Relaxed structures from a DFT study of La in place of Zr at the 180° domain wall on (100) in polar orthorhombic (Pca21) ZrO2

They can include metastable forms and reference structures, such as a clean host or a free molecule. Learned potentials proposed many of the starting structures, and made any amorphous part.

The defect with the wall at one place (LaO128Zr63, charge -1), relaxed in r2SCAN+rVV10:
192
Lattice="5.0826 5.0604 0 -5.0826 5.0604 0 -0.0706 -0.079 42.0612" pbc="T T T"
Zr 0.096 4.96 0.166
Zr 0.096 10.02 0.166
O -2.781 5.816 0.618
O 2.301 5.816 0.618
O -1.246 3.428 1.277
O -1.246 8.489 1.277
O 1.295 3.621 1.379
O 1.295 8.682 1.379
O -0.455 0.777 1.971
O -0.455 5.837 1.972
Zr -2.43 4.92 2.459
Zr 2.653 4.92 2.459
Zr 0.064 2.576 2.785
Zr 0.064 7.636 2.785
O -3.1 6.669 3.262
O 1.983 6.669 3.262
O -1.184 3.957 3.874
O 3.898 3.957 3.874
O -3.73 3.938 4.01
O 1.352 3.938 4.01
O -0.599 1.586 4.556
O -0.599 6.647 4.556
Zr -2.468 2.567 5.077
Zr -2.468 7.627 5.077
Zr 0.073 4.917 5.409
Zr 0.073 9.977 5.409
O -3.151 5.905 5.915
O 1.932 5.905 5.915
O -1.195 3.538 6.475
O -1.195 8.598 6.475
O 1.346 3.545 6.638
O 1.346 8.605 6.638
O -0.619 0.844 7.175
O -0.619 5.904 7.175
Zr -2.474 4.916 7.709
Zr 2.608 4.916 7.709
Zr 0.063 2.562 8.035
Zr 0.063 7.623 8.035
O -3.167 6.631 8.547
O 1.915 6.631 8.547
O -1.203 3.937 9.094
O 3.879 3.937 9.093
O -3.745 3.933 9.264
O 1.338 3.933 9.264
O -0.631 1.569 9.795
O -0.631 6.629 9.795
Zr -2.485 2.558 10.339
Zr -2.485 7.618 10.339
Zr 0.055 4.914 10.664
Zr 0.055 9.974 10.664
O -3.176 5.902 11.174
O 1.905 5.903 11.174
O -1.21 3.535 11.717
O -1.21 8.596 11.714
O 1.33 3.54 11.89
O 1.33 8.599 11.889
O -0.641 0.843 12.416
O -0.64 5.902 12.418
Zr -2.491 4.909 12.97
Zr 2.591 4.91 12.969
Zr 0.049 2.555 13.295
Zr 0.05 7.614 13.293
O -3.183 6.626 13.796
O 1.899 6.625 13.798
O -1.217 3.93 14.344
O 3.866 3.928 14.336
O -3.758 3.926 14.512
O 1.323 3.927 14.516
O -0.646 1.559 15.04
O -0.644 6.619 15.044
Zr -2.499 2.552 15.599
Zr -2.498 7.613 15.598
Zr 0.045 4.909 15.929
Zr 0.045 9.966 15.922
O -3.181 5.889 16.418
O 1.896 5.892 16.42
O -1.222 3.53 16.973
O -1.22 8.591 16.951
O 1.317 3.529 17.139
O 1.316 8.581 17.131
O -0.642 0.847 17.665
O -0.646 5.893 17.688
Zr -2.508 4.903 18.223
Zr 2.59 4.895 18.223
Zr 0.04 2.555 18.56
Zr 0.047 7.599 18.567
O -3.185 6.632 19.043
O 1.902 6.608 19.056
O 3.872 3.916 19.55
O -1.23 3.933 19.611
O -3.764 3.944 19.715
O 1.322 3.943 19.763
O -0.643 1.571 20.312
O -0.576 6.654 20.399
Zr 2.591 2.591 20.847
Zr -2.543 2.549 20.851
Zr 0.018 4.83 21.22
Zr -4.965 4.959 21.169
O -3.047 5.904 21.657
O 1.842 5.942 21.809
O -1.306 8.794 22.129
O -1.259 3.375 22.248
O 1.367 8.663 22.267
O 1.293 3.456 22.383
O -0.309 0.741 23.064
O -0.545 5.494 23.056
Zr -2.505 4.907 23.5
Zr 2.647 4.918 23.516
Zr -0.001 2.603 23.842
La 0.047 7.525 23.751
O -2.581 6.789 24.254
O 2.659 6.76 24.316
O 1.249 4.136 24.944
O -1.275 3.88 25.053
O 3.749 3.953 25.114
O -3.762 4.193 25.062
O 0.353 1.733 25.723
O 0.505 6.723 25.885
Zr 2.411 2.607 26.131
Zr -2.629 2.602 26.177
Zr -0.06 4.934 26.492
Zr -0.06 10.002 26.479
O -1.995 5.919 26.96
O 3.095 5.923 27.032
O 1.202 3.553 27.58
O 1.204 8.615 27.624
O -1.344 3.583 27.743
O -1.341 8.632 27.734
O 0.603 0.867 28.294
O 0.566 5.87 28.37
Zr -2.617 4.95 28.773
Zr 2.469 4.941 28.779
Zr -0.074 2.591 29.11
Zr -0.071 7.645 29.099
O -1.947 6.669 29.65
O 3.152 6.661 29.666
O 1.196 3.948 30.209
O -3.886 3.967 30.208
O -1.349 3.968 30.368
O 3.735 3.963 30.368
O 0.605 1.599 30.921
O 0.605 6.671 30.936
Zr -2.616 2.587 31.408
Zr 2.467 2.583 31.406
Zr -0.07 4.939 31.732
Zr -0.072 9.995 31.734
O -1.933 5.925 32.289
O 3.149 5.927 32.293
O 1.19 3.566 32.826
O 1.19 8.627 32.831
O -1.352 3.557 32.991
O -1.352 8.617 32.992
O 0.608 0.864 33.546
O 0.605 5.921 33.551
Zr -2.617 4.937 34.035
Zr 2.465 4.937 34.035
Zr -0.079 2.584 34.363
Zr -0.078 7.644 34.364
O -1.937 6.655 34.916
O 3.146 6.655 34.916
O -3.897 3.952 35.452
O 1.185 3.951 35.452
O -1.357 3.964 35.611
O 3.726 3.964 35.611
O 0.596 1.595 36.178
O 0.596 6.656 36.179
Zr -2.624 2.58 36.662
Zr 2.458 2.58 36.662
Zr -0.082 4.93 36.995
Zr -0.082 9.99 36.995
O -1.952 5.912 37.536
O 3.131 5.912 37.536
O 1.18 3.562 38.08
O 1.18 8.622 38.08
O -1.366 3.538 38.212
O -1.366 8.598 38.212
O 0.551 0.828 38.83
O 0.551 5.888 38.831
Zr -2.614 4.923 39.286
Zr 2.469 4.923 39.286
Zr -0.117 2.578 39.614
Zr -0.117 7.639 39.614
O -2.09 6.719 40.12
O 2.993 6.719 40.12
O -3.845 3.879 40.71
O 1.238 3.879 40.71
O -1.305 4.069 40.811
O 3.778 4.069 40.811
O 0.24 1.685 41.472
O 0.24 6.745 41.472
Zr -2.646 2.541 41.905
Zr 2.437 2.541 41.905

The defect with the wall at one place (LaO128Zr63, charge -1), relaxed in r2SCAN+rVV10:
192
Lattice="5.0826 5.0604 0 -5.0826 5.0604 0 -0.0706 -0.079 42.0612" pbc="T T T"
Zr 0.091 4.956 0.166
Zr 0.091 10.016 0.166
O -2.784 5.814 0.618
O 2.299 5.813 0.617
O -1.249 3.427 1.277
O -1.249 8.487 1.277
O 1.292 3.619 1.379
O 1.292 8.679 1.379
O -0.457 0.776 1.972
O -0.457 5.836 1.971
Zr -2.432 4.919 2.459
Zr 2.651 4.92 2.459
Zr 0.063 2.575 2.785
Zr 0.063 7.635 2.785
O -3.101 6.669 3.263
O 1.982 6.669 3.262
O -1.184 3.958 3.874
O 3.898 3.958 3.874
O -3.731 3.938 4.01
O 1.352 3.938 4.01
O -0.598 1.587 4.556
O -0.598 6.647 4.556
Zr -2.466 2.568 5.077
Zr -2.466 7.629 5.077
Zr 0.075 4.918 5.41
Zr 0.075 9.979 5.41
O -3.148 5.907 5.916
O 1.935 5.907 5.916
O -1.192 3.54 6.475
O -1.192 8.6 6.475
O 1.349 3.548 6.639
O 1.349 8.608 6.639
O -0.614 0.847 7.175
O -0.614 5.907 7.175
Zr -2.469 4.919 7.709
Zr 2.613 4.919 7.709
Zr 0.068 2.565 8.036
Zr 0.068 7.625 8.036
O -3.161 6.635 8.548
O 1.922 6.635 8.548
O -1.196 3.942 9.094
O 3.887 3.942 9.093
O -3.737 3.936 9.264
O 1.346 3.936 9.265
O -0.623 1.574 9.795
O -0.623 6.634 9.795
Zr -2.475 2.564 10.34
Zr -2.475 7.624 10.34
Zr 0.066 4.919 10.665
Zr 0.066 9.98 10.665
O -3.166 5.908 11.175
O 1.916 5.909 11.175
O -1.198 3.541 11.717
O -1.197 8.602 11.714
O 1.343 3.547 11.891
O 1.343 8.607 11.89
O -0.628 0.85 12.417
O -0.628 5.909 12.418
Zr -2.477 4.916 12.971
Zr 2.606 4.916 12.97
Zr 0.064 2.561 13.296
Zr 0.065 7.62 13.294
O -3.169 6.632 13.799
O 1.914 6.631 13.8
O -1.199 3.939 14.344
O 3.884 3.936 14.335
O -3.74 3.932 14.514
O 1.342 3.933 14.519
O -0.63 1.567 15.04
O -0.628 6.626 15.043
Zr -2.479 2.562 15.602
Zr -2.477 7.622 15.6
Zr 0.064 4.918 15.93
Zr 0.065 9.976 15.923
O -3.165 5.902 16.423
O 1.912 5.906 16.425
O -1.199 3.538 16.974
O -1.197 8.601 16.951
O 1.341 3.543 17.146
O 1.341 8.596 17.138
O -0.626 0.86 17.662
O -0.631 5.906 17.678
Zr -2.483 4.912 18.229
Zr 2.614 4.91 18.227
Zr 0.065 2.562 18.56
Zr 0.071 7.607 18.566
O -3.173 6.631 19.048
O 1.918 6.617 19.067
O 3.901 3.932 19.548
O -1.197 3.946 19.615
O -3.736 3.947 19.738
O 1.354 3.938 19.775
O -0.64 1.568 20.298
O -0.594 6.64 20.352
Zr -2.497 2.562 20.866
Zr -2.462 7.654 20.852
Zr 0.055 4.854 21.218
Zr -4.963 4.966 21.171
O -3.141 5.978 21.699
O 1.841 5.979 21.802
O -1.25 8.751 22.131
O -1.18 3.373 22.265
O -3.659 3.65 22.297
O 1.352 3.55 22.431
O -0.677 5.641 22.945
O -0.449 0.78 23.053
Zr -2.486 4.902 23.515
Zr 2.686 4.914 23.535
La 0.097 7.539 23.788
Zr 0.099 2.576 23.862
O -2.977 6.721 24.335
O 2.294 6.682 24.4
O -1.169 3.942 24.954
O 1.347 4.01 25.049
O -3.667 4.032 25.129
O 3.848 4.037 25.061
O -0.333 1.699 25.784
O -0.51 6.664 25.945
Zr -2.4 2.594 26.176
Zr -2.467 7.628 26.183
Zr -4.973 4.913 26.496
Zr 0.14 4.89 26.515
O 2.338 5.795 26.942
O -2.861 5.793 26.955
O 1.28 3.348 27.677
O -1.262 3.691 27.679
O 1.276 8.407 27.668
O -1.276 8.71 27.696
O 0.216 0.705 28.442
O 0.332 5.748 28.455
Zr -2.691 4.912 28.793
Zr 2.441 4.917 28.799
Zr -0.084 2.569 29.128
Zr -0.076 7.607 29.099
O -2.064 6.683 29.581
O 3.007 6.71 29.596
O -3.897 3.971 30.238
O 1.2 3.968 30.247
O -1.353 3.934 30.361
O 3.733 3.924 30.367
O 0.552 1.617 30.945
O 0.542 6.684 30.956
Zr -2.641 2.576 31.409
Zr 2.45 2.574 31.405
Zr -0.085 4.921 31.732
Zr -0.09 9.978 31.734
O -1.97 5.899 32.264
O 3.113 5.901 32.264
O 1.18 3.545 32.838
O 1.177 8.61 32.839
O -1.365 3.546 32.989
O -1.365 8.606 32.991
O 0.58 0.843 33.551
O 0.581 5.902 33.553
Zr -2.633 4.926 34.032
Zr 2.449 4.924 34.033
Zr -0.089 2.574 34.363
Zr -0.09 7.633 34.365
O -1.956 6.647 34.907
O 3.126 6.647 34.906
O -3.907 3.944 35.454
O 1.176 3.945 35.455
O -1.367 3.954 35.609
O 3.716 3.953 35.61
O 0.582 1.589 36.179
O 0.582 6.649 36.18
Zr -2.635 2.572 36.66
Zr 2.448 2.572 36.661
Zr -0.092 4.92 36.995
Zr -0.092 9.981 36.994
O -1.963 5.904 37.532
O 3.12 5.904 37.532
O 1.173 3.554 38.081
O 1.173 8.614 38.08
O -1.374 3.531 38.212
O -1.374 8.591 38.212
O 0.541 0.82 38.83
O 0.541 5.88 38.83
Zr -2.622 4.917 39.285
Zr 2.461 4.917 39.285
Zr -0.124 2.572 39.613
Zr -0.124 7.633 39.613
O -2.097 6.713 40.119
O 2.985 6.713 40.119
O -3.851 3.875 40.71
O 1.231 3.875 40.71
O -1.311 4.063 40.81
O 3.772 4.063 40.81
O 0.233 1.68 41.472
O 0.233 6.741 41.472
Zr -2.649 2.538 41.905
Zr 2.433 2.538 41.905

The defect with the wall at one place (LaO128Zr63, charge -1), relaxed in r2SCAN+rVV10:
192
Lattice="5.0826 5.0604 0 -5.0826 5.0604 0 -0.0706 -0.079 42.0612" pbc="T T T"
Zr 0.089 4.956 0.166
Zr 0.089 10.017 0.166
O -2.786 5.814 0.618
O 2.297 5.814 0.618
O -1.25 3.427 1.277
O -1.25 8.487 1.277
O 1.29 3.619 1.379
O 1.29 8.679 1.379
O -0.459 0.776 1.972
O -0.459 5.836 1.972
Zr -2.433 4.919 2.459
Zr 2.649 4.919 2.459
Zr 0.062 2.574 2.786
Zr 0.062 7.635 2.786
O -3.102 6.668 3.263
O 1.981 6.668 3.263
O -1.185 3.957 3.874
O 3.898 3.957 3.874
O -3.731 3.937 4.011
O 1.352 3.937 4.011
O -0.599 1.586 4.557
O -0.599 6.646 4.557
Zr -2.467 2.567 5.078
Zr -2.467 7.628 5.078
Zr 0.075 4.917 5.41
Zr 0.075 9.978 5.41
O -3.148 5.905 5.917
O 1.935 5.905 5.917
O -1.192 3.538 6.476
O -1.192 8.598 6.475
O 1.349 3.546 6.639
O 1.35 8.606 6.639
O -0.614 0.845 7.176
O -0.614 5.905 7.176
Zr -2.469 4.917 7.71
Zr 2.614 4.917 7.71
Zr 0.069 2.563 8.037
Zr 0.07 7.623 8.037
O -3.16 6.633 8.549
O 1.923 6.633 8.549
O -1.195 3.939 9.095
O 3.888 3.939 9.094
O -3.736 3.934 9.265
O 1.347 3.934 9.266
O -0.622 1.571 9.796
O -0.622 6.631 9.796
Zr -2.473 2.561 10.341
Zr -2.473 7.621 10.341
Zr 0.068 4.916 10.666
Zr 0.068 9.977 10.665
O -3.164 5.905 11.176
O 1.918 5.906 11.176
O -1.196 3.538 11.718
O -1.195 8.598 11.715
O 1.345 3.544 11.893
O 1.345 8.604 11.891
O -0.626 0.847 12.418
O -0.626 5.906 12.419
Zr -2.475 4.912 12.972
Zr 2.608 4.913 12.971
Zr 0.067 2.558 13.297
Zr 0.067 7.617 13.295
O -3.167 6.628 13.8
O 1.916 6.627 13.802
O -1.196 3.935 14.345
O 3.887 3.933 14.336
O -3.738 3.928 14.516
O 1.345 3.929 14.521
O -0.629 1.563 15.041
O -0.626 6.622 15.043
Zr -2.476 2.558 15.603
Zr -2.474 7.618 15.602
Zr 0.067 4.915 15.931
Zr 0.068 9.973 15.924
O -3.164 5.899 16.425
O 1.914 5.904 16.428
O -1.196 3.534 16.974
O -1.194 8.597 16.952
O 1.344 3.541 17.149
O 1.344 8.594 17.141
O -0.626 0.857 17.661
O -0.63 5.903 17.676
Zr -2.479 4.909 18.231
Zr 2.617 4.907 18.23
Zr 0.068 2.557 18.56
Zr 0.073 7.603 18.567
O -3.175 6.623 19.052
O 1.917 6.61 19.073
O 3.906 3.929 19.549
O -1.193 3.942 19.614
O -3.732 3.94 19.745
O 1.359 3.931 19.781
O -0.645 1.561 20.294
O -0.6 6.63 20.343
Zr -2.491 2.561 20.869
Zr -2.459 7.646 20.855
Zr 0.058 4.851 21.219
Zr -4.965 4.963 21.172
O -3.16 5.987 21.71
O 1.834 5.986 21.813
O -1.243 8.738 22.133
O -1.168 3.374 22.262
O -3.647 3.657 22.307
O 1.356 3.555 22.445
O -0.705 5.668 22.92
O -0.474 0.781 23.04
Zr -2.479 4.904 23.523
Zr 2.686 4.905 23.538
La 0.112 7.539 23.79
Zr 0.099 2.562 23.868
O 2.268 6.643 24.434
O -3.026 6.689 24.364
O -1.158 3.938 24.938
O 1.355 3.978 25.078
O 3.861 4.053 25.067
O -3.64 4.002 25.174
O -0.411 1.659 25.761
O -0.627 6.601 25.856
Zr -2.386 2.582 26.193
Zr -2.456 7.643 26.19
Zr -4.967 4.91 26.526
Zr 0.111 4.896 26.526
O 2.004 5.886 27.037
O -3.082 5.9 27.076
O -1.171 3.573 27.626
O -1.181 8.616 27.648
O 1.366 3.518 27.736
O 1.367 8.578 27.741
O -0.476 0.799 28.417
O -0.443 5.827 28.47
Zr -2.446 4.943 28.813
Zr 2.632 4.936 28.805
Zr 0.128 2.582 29.136
Zr 0.122 7.642 29.124
O -2.804 6.794 29.573
O 2.282 6.789 29.565
O -1.267 3.82 30.311
O 3.815 3.833 30.313
O -3.806 4.163 30.304
O 1.277 4.158 30.305
O 0.264 1.732 31.054
O 0.271 6.802 31.064
Zr -2.668 2.591 31.425
Zr 2.42 2.599 31.43
Zr -0.086 4.94 31.739
Zr -0.085 9.994 31.743
O -2.077 5.866 32.206
O 3.004 5.864 32.211
O 1.185 3.527 32.867
O 1.186 8.587 32.87
O -1.357 3.572 32.986
O -1.357 8.632 32.989
O 0.54 0.821 33.574
O 0.537 5.879 33.576
Zr -2.642 4.925 34.033
Zr 2.438 4.926 34.035
Zr -0.097 2.58 34.363
Zr -0.095 7.639 34.365
O -1.98 6.662 34.884
O 3.102 6.662 34.885
O -3.91 3.952 35.464
O 1.171 3.951 35.463
O -1.371 3.956 35.608
O 3.711 3.956 35.609
O 0.567 1.598 36.184
O 0.568 6.658 36.184
Zr -2.642 2.576 36.659
Zr 2.441 2.575 36.658
Zr -0.095 4.921 36.995
Zr -0.095 9.982 36.995
O -1.973 5.904 37.525
O 3.11 5.904 37.525
O 1.17 3.554 38.083
O 1.17 8.614 38.083
O -1.377 3.533 38.211
O -1.377 8.593 38.211
O 0.535 0.82 38.831
O 0.534 5.88 38.831
Zr -2.625 4.918 39.284
Zr 2.458 4.918 39.284
Zr -0.127 2.574 39.614
Zr -0.127 7.634 39.613
O -2.102 6.715 40.117
O 2.981 6.715 40.117
O -3.853 3.876 40.711
O 1.23 3.876 40.711
O -1.314 4.064 40.81
O 3.769 4.064 40.81
O 0.23 1.681 41.472
O 0.23 6.741 41.472
Zr -2.651 2.538 41.905
Zr 2.432 2.538 41.905
